Relaxed structures: Fm-3m BaF2(111) on P-3m1 Mg3Sb2(0001)

1 cell of BaF2(111) on 1 of Mg3Sb2(0001), with [1-10] along [11-20]; the film is strained by +4.8% and +4.8% in the plane and −3.8% along its normal. The learned potential PET-MAD placed the film on the substrate, for up to three pairs of terminations. DFT then relaxed up to 6 Å on each side of the interface, with the rest of the substrate held and the rest of the film rigid, and the same atoms of each slab alone.

The interface (6 Ba, 12 F, 12 Mg and 8 Sb atoms), relaxed in r2SCAN+rVV10:
38
Lattice="4.5591 0 0 -2.2795 3.9483 0 0 0 60.48" pbc="T T F"
Mg 2.278 1.322 6.692
Sb -0.002 2.638 7.403
Mg 0.008 0.003 9.14
Sb 2.28 1.315 10.728
Mg 0 2.632 11.734
Mg 2.28 1.316 13.652
Sb 0 2.632 14.657
Mg 0 0 16.294
Sb 2.28 1.316 17.932
Mg 0 2.632 18.937
Mg 2.28 1.316 20.855
Sb 0 2.632 21.86
Mg 0 0 23.498
Sb 2.28 1.316 25.135
Mg 0 2.632 26.141
Mg 2.28 1.316 28.058
Sb -0.004 2.633 29.066
Mg 2.283 3.939 30.693
Sb 2.297 1.288 32.405
Mg 0.014 2.606 33.264
F 0.011 2.604 35.247
Ba 2.29 1.287 36.033
F 2.289 3.919 36.829
F 2.287 1.286 38.678
Ba 2.287 3.918 39.455
F 0.007 2.602 40.253
F 2.286 3.918 42.081
Ba 0.007 2.602 42.876
F 2.287 1.286 43.673
F 0.007 2.602 45.501
Ba 2.287 1.286 46.296
F 2.287 3.918 47.093
F 2.286 1.286 48.921
Ba 2.278 3.917 49.727
F 0.008 2.604 50.539
F 2.285 3.914 52.327
Ba 0.002 2.596 53.124
F 2.286 1.284 53.801

The strained slab of Fm-3m BaF2(111) alone (6 Ba and 12 F atoms), relaxed in r2SCAN+rVV10:
18
Lattice="4.5591 0 0 -2.2795 3.9483 0 0 0 32" pbc="T T F"
F 0.003 2.594 6.785
Ba 2.28 1.279 7.461
F 2.283 3.91 8.26
F 2.281 1.281 10.048
Ba 2.28 3.913 10.86
F 0.004 2.598 11.666
F 2.283 3.914 13.494
Ba 0.004 2.598 14.29
F 2.283 1.282 15.086
F 0.003 2.598 16.914
Ba 2.284 1.282 17.71
F 2.283 3.914 18.506
F 2.283 1.282 20.334
Ba 2.275 3.913 21.141
F 0.004 2.6 21.952
F 2.281 3.91 23.74
Ba -0.002 2.592 24.538
F 2.283 1.28 25.215
